Relaxed structures from a DFT study of Ta substituting for Co at the Σ11 (113)[1-10] symmetric tilt grain boundary in fluorite CoSi2

They can include metastable forms and reference structures, such as a clean host or a free molecule. Learned potentials proposed many of the starting structures, and made any amorphous part.

A slab (Co59Si120Ta, net moment 1.2 μB), relaxed in r2SCAN with the first 26 atoms held:
180
Lattice="9.3966 6.233 0 -5.638 6.233 0 0 0 36.9" pbc="T T F"
Si 1.898 6.158 16.86
Si 3.777 12.391 16.86
Si -1.894 6.297 16.988
Si 5.623 6.297 16.988
Co -0.006 2.196 17.152
Co 1.874 8.429 17.152
Si -3.769 4.502 17.34
Si 3.748 4.502 17.34
Si -0.004 4.662 17.339
Si 1.875 10.895 17.339
Co -3.834 6.801 18.39
Co 3.683 6.801 18.39
Co 0.057 6.857 18.439
Co 7.574 6.857 18.439
Si -1.757 2.994 18.504
Si 1.75 2.966 18.503
Si 0.123 9.226 18.504
Si 3.63 9.199 18.503
Si -3.775 4.689 19.567
Si 3.742 4.689 19.567
Si 0.009 4.753 19.599
Si 1.889 10.986 19.599
Si -1.894 6.41 19.857
Si 5.624 6.41 19.857
Si 0.006 0.122 19.954
Si 1.886 6.355 19.954
Si 0.162 3.446 6.424
Si 1.833 9.416 6.394
Co 0.054 5.642 6.835
Si -1.843 2.351 6.991
Si 1.855 1.876 7.224
Si 0.063 7.907 7.236
Si 3.717 8.11 7.235
Si -5.198 6.203 7.78
Si 5.134 6.169 7.779
Si -1.723 6.223 8.034
Si 1.794 6.141 8.094
Co -1.883 8.434 8.316
Co 5.653 8.529 8.261
Co -0.007 2.254 8.489
Co 1.911 8.283 8.535
Si 3.727 4.417 8.75
Si -3.757 4.485 8.715
Ta 7.491 6.61 8.654
Si 0.007 4.474 8.79
Si 1.857 10.415 8.759
Si 1.901 2.732 9.632
Si -1.901 2.875 9.592
Si -0.031 8.957 9.613
Si 3.805 9 9.615
Co -1.902 5.08 9.945
Co 5.603 5.05 9.918
Co 3.747 11.285 9.917
Co 1.885 4.972 10.001
Si 5.543 7.318 10.346
Si 0.078 1.062 10.42
Si -1.877 7.332 10.375
Si 1.868 7.221 10.484
Si 7.495 5.54 11.17
Si -3.775 5.569 11.169
Si -0.013 5.595 11.165
Si 3.755 5.566 11.186
Co 7.49 7.806 11.485
Co 1.901 1.589 11.628
Co -0.022 7.845 11.629
Co 3.767 7.847 11.612
Si 5.611 3.893 11.948
Si 3.77 10.13 11.941
Si -1.895 3.882 11.96
Si 1.888 3.863 12.004
Si -0.024 2.162 12.779
Si -1.882 8.399 12.846
Si 1.872 8.401 12.813
Si 5.653 8.392 12.806
Co -0.016 4.456 13.131
Co 1.877 10.7 13.119
Co -3.76 4.441 13.166
Co 3.758 4.456 13.191
Si -3.762 6.707 13.626
Si -0.005 6.713 13.623
Si 3.752 6.72 13.616
Si 7.515 6.728 13.575
Si 1.862 5.029 14.349
Si 5.645 5.028 14.348
Si 3.749 11.258 14.339
Si -1.882 5.029 14.355
Co -0.019 1.047 14.858
Co -1.883 7.262 14.896
Co 1.875 7.28 14.879
Co 5.649 7.266 14.868
Si 3.762 3.313 15.144
Si -0.013 3.351 15.07
Si 5.642 9.548 15.133
Si 1.87 9.589 15.066
Si 3.83 7.829 16.05
Si 1.939 1.595 16.056
Si 7.435 7.848 16.08
Si -0.082 7.851 16.081
Co -1.858 3.928 16.401
Co 1.846 3.879 16.383
Co 5.662 3.931 16.399
Co 3.725 10.112 16.38
Co 1.869 4.016 20.517
Co -1.877 4.078 20.498
Co 5.641 4.078 20.499
Co 3.748 10.248 20.518
Si 1.878 1.738 20.76
Si -0.006 8 20.758
Si 3.758 7.971 20.759
Si 7.512 7.999 20.758
Si -0.013 3.453 21.745
Si 3.764 3.459 21.744
Si 1.867 9.686 21.745
Si 5.643 9.692 21.744
Co -0.003 1.18 21.95
Co -1.881 7.415 21.93
Co 1.876 7.413 21.95
Co 5.636 7.415 21.93
Si -1.887 5.171 22.52
Si 1.877 5.163 22.509
Si 5.63 5.171 22.52
Si 3.756 11.397 22.509
Si -3.757 6.849 23.203
Si 3.76 6.848 23.203
Si -0.006 6.861 23.221
Si 7.511 6.861 23.221
Co -3.765 4.593 23.724
Co -0.001 4.601 23.704
Co 3.753 4.593 23.724
Co 1.878 10.835 23.704
Si -0.01 2.301 24.013
Si -1.891 8.521 24.029
Si 1.869 8.535 24.013
Si 5.626 8.521 24.03
Si -1.874 4.028 24.89
Si 1.869 4.009 24.887
Si 5.643 4.028 24.89
Si 3.748 10.242 24.886
Co 1.844 1.705 25.224
Co 3.723 7.938 25.224
Co 0.012 7.976 25.238
Co 7.529 7.976 25.238
Si -3.77 5.705 25.711
Si 0.033 5.729 25.675
Si 3.747 5.705 25.711
Si 7.55 5.729 25.675
Si -1.886 7.408 26.418
Si 5.631 7.408 26.418
Si -0.024 1.167 26.505
Si 1.855 7.4 26.505
Co 1.842 5.126 26.946
Co -1.815 5.177 26.904
Co 5.702 5.177 26.904
Co 3.721 11.359 26.946
Si 1.808 2.824 27.175
Si -1.876 2.875 27.232
Si 0.004 9.109 27.232
Si 3.688 9.057 27.175
Si -3.681 4.613 28.012
Si 3.836 4.613 28.012
Si -0.068 4.551 28.167
Si 1.812 10.784 28.167
Co -1.944 8.599 28.337
Co 5.573 8.6 28.337
Co -0.043 2.299 28.575
Co 1.837 8.532 28.575
Si 0.01 0.061 28.933
Si -1.862 6.331 28.938
Si 1.89 6.294 28.933
Si 5.655 6.331 28.938
Co 1.913 3.968 29.229
Co 3.792 10.201 29.229
Si 1.911 1.695 29.65
Si -0.124 8.047 29.569
Si 7.393 8.047 29.569
Si 3.791 7.928 29.65
Co -3.762 5.688 29.964
Co 3.756 5.688 29.964
Si 3.923 3.506 30.415
Si 5.802 9.738 30.415

A slab (Co59Si120Ta, net moment 0.4 μB), relaxed in r2SCAN with the first 26 atoms held:
180
Lattice="9.3966 6.233 0 -5.638 6.233 0 0 0 36.9" pbc="T T F"
Si 1.898 6.158 16.86
Si 3.777 12.391 16.86
Si -1.894 6.297 16.988
Si 5.623 6.297 16.988
Co -0.006 2.196 17.152
Co 1.874 8.429 17.152
Si -3.769 4.502 17.34
Si 3.748 4.502 17.34
Si -0.004 4.662 17.339
Si 1.875 10.895 17.339
Co -3.834 6.801 18.39
Co 3.683 6.801 18.39
Co 0.057 6.857 18.439
Co 7.574 6.857 18.439
Si -1.757 2.994 18.504
Si 1.75 2.966 18.503
Si 0.123 9.226 18.504
Si 3.63 9.199 18.503
Si -3.775 4.689 19.567
Si 3.742 4.689 19.567
Si 0.009 4.753 19.599
Si 1.889 10.986 19.599
Si -1.894 6.41 19.857
Si 5.624 6.41 19.857
Si 0.006 0.122 19.954
Si 1.886 6.355 19.954
Si -0.046 3.308 6.502
Si 1.834 9.541 6.502
Co 0.043 5.592 6.836
Co 7.56 5.592 6.836
Si 0.108 7.899 7.225
Si 7.625 7.899 7.226
Si 1.734 1.738 7.258
Si 3.613 7.971 7.258
Si -1.783 6.137 7.972
Si 5.734 6.136 7.972
Si -5.604 6.226 7.971
Si 1.913 6.227 7.971
Co -1.922 8.365 8.243
Co 5.595 8.365 8.243
Co -0.018 2.236 8.614
Co 1.861 8.469 8.614
Si -3.781 4.382 8.698
Si 3.737 4.382 8.698
Si 0.026 4.477 8.771
Si 1.905 10.71 8.771
Si -1.975 2.722 9.588
Si 1.93 2.734 9.623
Si -0.096 8.955 9.588
Si 3.81 8.967 9.623
Co -1.923 5.003 9.905
Co 1.917 5.003 9.946
Co 5.594 5.003 9.905
Co 3.796 11.236 9.946
Si -1.897 7.275 10.334
Si 5.621 7.275 10.334
Si -0.006 0.995 10.456
Si 1.873 7.228 10.456
Si -0.017 5.57 11.12
Si 7.501 5.571 11.12
Si -3.75 5.571 11.176
Si 3.767 5.572 11.176
Co 1.9 1.592 11.616
Co -0.039 7.818 11.598
Co 3.779 7.825 11.616
Co 7.478 7.818 11.598
Si -1.896 3.873 11.955
Si 1.89 3.88 11.966
Si 5.622 3.873 11.955
Si 3.769 10.113 11.967
Si -0.014 2.16 12.794
Si -1.883 8.397 12.834
Si 1.866 8.393 12.794
Si 5.634 8.397 12.834
Co -0.008 4.466 13.11
Co 1.871 10.699 13.11
Co -3.758 4.452 13.177
Co 3.759 4.452 13.177
Si -3.767 6.714 13.621
Si 0 6.715 13.613
Si 3.751 6.714 13.621
Si 7.517 6.715 13.613
Si -1.875 5.024 14.346
Si 1.865 5.026 14.338
Si 5.642 5.024 14.346
Si 3.744 11.259 14.338
Co -0.007 1.048 14.874
Co -1.88 7.261 14.885
Co 1.872 7.281 14.874
Co 5.638 7.261 14.885
Si 3.762 3.315 15.135
Si -0.011 3.357 15.059
Si 5.642 9.548 15.136
Si 1.868 9.59 15.059
Si 1.945 1.595 16.057
Si 3.825 7.828 16.057
Si -0.081 7.85 16.076
Si 7.436 7.85 16.075
Co -1.856 3.929 16.399
Co 1.845 3.88 16.38
Co 5.661 3.929 16.399
Co 3.724 10.113 16.38
Co 1.868 4.013 20.516
Co -1.876 4.077 20.494
Co 5.641 4.078 20.495
Co 3.748 10.246 20.515
Si 1.877 1.738 20.767
Si -0.003 7.999 20.759
Si 3.757 7.968 20.76
Si 7.509 8 20.76
Si -0.015 3.448 21.745
Si 3.766 3.454 21.739
Si 1.867 9.682 21.742
Si 5.644 9.689 21.74
Co -1.876 7.414 21.936
Co 5.634 7.414 21.936
Co -0.009 1.177 21.956
Co 1.877 7.411 21.957
Si -1.886 5.172 22.514
Si 1.876 5.161 22.507
Si 5.632 5.173 22.514
Si 3.756 11.398 22.505
Si -3.758 6.85 23.206
Si -0.003 6.862 23.235
Si 3.761 6.851 23.219
Si 7.506 6.867 23.237
Co -3.76 4.594 23.712
Co -0.009 4.598 23.699
Co 3.757 4.592 23.709
Co 1.876 10.832 23.695
Si -0.023 2.299 24.026
Si -1.873 8.521 24.033
Si 1.878 8.531 24.019
Si 5.62 8.525 24.032
Si -1.88 4.036 24.895
Si 1.873 4.008 24.865
Si 5.641 4.011 24.874
Si 3.752 10.25 24.872
Co 1.857 1.712 25.22
Co 3.737 7.951 25.25
Co 0.027 7.97 25.268
Co 7.496 7.993 25.265
Si -3.771 5.714 25.697
Si 0.004 5.716 25.671
Si 3.774 5.696 25.693
Si 7.556 5.738 25.654
Si -1.884 7.419 26.434
Si -0.023 1.191 26.484
Si 1.882 7.408 26.515
Si 5.624 7.398 26.476
Co 1.846 5.131 26.89
Co 5.737 5.125 26.886
Co -1.854 5.165 26.927
Co 3.732 11.38 26.896
Si 1.833 2.837 27.159
Si 3.73 9.096 27.182
Si -1.957 2.864 27.264
Si 0.106 9.097 27.259
Si -3.696 4.567 28.03
Si -0.055 4.578 28.116
Si 3.834 4.76 28.062
Si 1.842 10.756 28.169
Co -1.867 8.694 28.339
Co -0.052 2.347 28.54
Co 5.438 8.47 28.541
Co 2.022 8.495 28.727
Si 1.737 6.268 28.842
Si 0.059 0.133 28.878
Si 5.797 6.225 28.93
Si -1.821 6.396 28.896
Co 1.931 3.966 29.191
Co 3.8 10.361 29.185
Si -0.07 8.07 29.58
Si 7.434 8.125 29.565
Si 1.924 1.748 29.654
Co -3.698 5.753 29.93
Ta 3.739 6.066 30.297
Si 3.951 3.546 30.412
Si 3.761 8.568 30.453
Si 5.819 9.83 30.523

A slab (Co59Si120Ta), relaxed in r2SCAN with the first 26 atoms held:
180
Lattice="9.3966 6.233 0 -5.638 6.233 0 0 0 36.9" pbc="T T F"
Si 1.898 6.158 16.86
Si 3.777 12.391 16.86
Si -1.894 6.297 16.988
Si 5.623 6.297 16.988
Co -0.006 2.196 17.152
Co 1.874 8.429 17.152
Si -3.769 4.502 17.34
Si 3.748 4.502 17.34
Si -0.004 4.662 17.339
Si 1.875 10.895 17.339
Co -3.834 6.801 18.39
Co 3.683 6.801 18.39
Co 0.057 6.857 18.439
Co 7.574 6.857 18.439
Si -1.757 2.994 18.504
Si 1.75 2.966 18.503
Si 0.123 9.226 18.504
Si 3.63 9.199 18.503
Si -3.775 4.689 19.567
Si 3.742 4.689 19.567
Si 0.009 4.753 19.599
Si 1.889 10.986 19.599
Si -1.894 6.41 19.857
Si 5.624 6.41 19.857
Si 0.006 0.122 19.954
Si 1.886 6.355 19.954
Si 1.962 9.002 6.095
Si -0.019 3.152 6.542
Co 0.039 5.395 6.844
Si -0.013 7.571 7.006
Si 1.697 1.63 7.318
Ta 5.676 3.822 7.29
Si 3.632 7.776 7.258
Si 7.668 7.904 7.327
Si 5.645 6.255 7.688
Si -1.84 6.066 7.947
Si 1.88 6.155 7.944
Si -0.014 0.089 8.053
Co -1.893 8.347 8.212
Co 5.594 8.363 8.287
Co 1.811 8.464 8.429
Si -3.741 4.37 8.72
Si 3.632 4.397 8.685
Co -0.021 2.263 8.787
Si 0.007 4.464 8.828
Si 1.961 10.71 8.793
Si -2.019 2.748 9.635
Si 1.978 2.728 9.634
Si -0.074 8.91 9.646
Si 3.747 8.942 9.578
Co 5.594 5.014 9.801
Co 3.782 11.216 9.897
Co -1.91 5.017 9.966
Co 1.916 5.027 9.956
Si -1.894 7.269 10.335
Si 5.613 7.262 10.337
Si 1.869 7.288 10.387
Si 0.008 0.936 10.538
Si 7.467 5.564 11.105
Si -3.768 5.558 11.178
Si 0 5.582 11.153
Si 3.793 5.579 11.159
Co 1.905 1.594 11.627
Co -0.028 7.836 11.597
Co 3.767 7.826 11.591
Co 7.482 7.809 11.609
Si 5.627 3.903 11.912
Si 3.766 10.108 11.948
Si -1.894 3.867 11.992
Si 1.89 3.883 11.978
Si -0.009 2.163 12.815
Si -1.876 8.398 12.838
Si 1.873 8.394 12.789
Si 5.623 8.393 12.819
Co -0.002 4.462 13.13
Co 1.87 10.707 13.099
Co -3.768 4.45 13.179
Co 3.772 4.462 13.161
Si -3.761 6.711 13.63
Si 0 6.719 13.603
Si 3.747 6.724 13.607
Si 7.516 6.715 13.629
Si 1.877 5.031 14.335
Si 5.646 5.024 14.345
Si 3.738 11.256 14.34
Si -1.876 5.027 14.351
Co -0.003 1.043 14.878
Co -1.876 7.264 14.888
Co 1.87 7.281 14.873
Co 5.634 7.261 14.879
Si 1.869 9.593 15.05
Si 3.768 3.319 15.129
Si -0.012 3.352 15.071
Si 5.637 9.546 15.136
Si 1.949 1.596 16.062
Si 3.821 7.828 16.053
Si 7.433 7.85 16.075
Si -0.081 7.85 16.08
Co -1.858 3.928 16.4
Co 1.848 3.881 16.377
Co 5.662 3.929 16.399
Co 3.722 10.111 16.381
Co 1.869 4.015 20.517
Co -1.876 4.078 20.499
Co 5.64 4.079 20.498
Co 3.748 10.249 20.518
Si 1.878 1.738 20.76
Si -0.006 8 20.757
Si 3.758 7.971 20.759
Si 7.512 8 20.757
Si -0.013 3.453 21.745
Si 3.764 3.459 21.744
Si 1.866 9.686 21.745
Si 5.643 9.692 21.744
Co -0.004 1.18 21.95
Co -1.881 7.415 21.93
Co 1.876 7.413 21.949
Co 5.636 7.415 21.93
Si -1.887 5.171 22.52
Si 1.877 5.164 22.509
Si 5.63 5.171 22.52
Si 3.756 11.396 22.509
Si -3.757 6.849 23.203
Si 3.76 6.849 23.203
Si -0.006 6.861 23.22
Si 7.511 6.861 23.22
Co -3.765 4.593 23.724
Co -0.001 4.601 23.703
Co 3.753 4.593 23.723
Co 1.878 10.834 23.703
Si -0.01 2.301 24.013
Si -1.891 8.521 24.029
Si 1.87 8.535 24.013
Si 5.626 8.521 24.029
Si -1.874 4.027 24.89
Si 1.869 4.009 24.886
Si 5.643 4.027 24.89
Si 3.748 10.242 24.886
Co 1.844 1.705 25.225
Co 3.723 7.938 25.225
Co 0.012 7.976 25.238
Co 7.529 7.976 25.238
Si -3.77 5.705 25.711
Si 0.033 5.728 25.674
Si 3.747 5.705 25.711
Si 7.55 5.728 25.674
Si -1.886 7.407 26.418
Si 5.631 7.407 26.418
Si -0.024 1.166 26.504
Si 1.855 7.399 26.504
Co 1.842 5.125 26.945
Co -1.815 5.177 26.904
Co 5.703 5.177 26.904
Co 3.721 11.358 26.945
Si 1.808 2.824 27.176
Si -1.875 2.875 27.232
Si 0.004 9.108 27.232
Si 3.687 9.057 27.176
Si -3.681 4.613 28.015
Si 3.836 4.613 28.015
Si -0.067 4.55 28.166
Si 1.812 10.783 28.166
Co -1.944 8.599 28.337
Co 5.573 8.599 28.337
Co -0.043 2.297 28.574
Co 1.837 8.53 28.574
Si 0.012 0.059 28.933
Si -1.862 6.331 28.939
Si 1.891 6.292 28.932
Si 5.655 6.331 28.939
Co 1.913 3.968 29.231
Co 3.792 10.201 29.231
Si -0.123 8.045 29.567
Si 7.394 8.045 29.567
Si 1.912 1.696 29.654
Si 3.791 7.929 29.654
Co -3.76 5.688 29.969
Co 3.757 5.688 29.969
Si 3.923 3.504 30.416
Si 5.802 9.737 30.416
